Relaxed crystal structures

Fe4Si (I4/m), no spin, relaxed in r2SCAN:
{"group": "I4/m", "cell": {"a": 5.435, "c": 3.445}, "sites": [["Fe", "8h", 0.1939, 0.3994, 0], ["Si", "2a", 0, 0, 0]]}

Fe7Si (Fm-3m), relaxed in r2SCAN:
{"group": "Fm-3m", "cell": {"a": 7.238}, "sites": [["Si", "4a", 0, 0, 0], ["Fe", "4b", 0.5, 0.5, 0.5], ["Fe", "24d", 0, 0.25, 0.25]]}
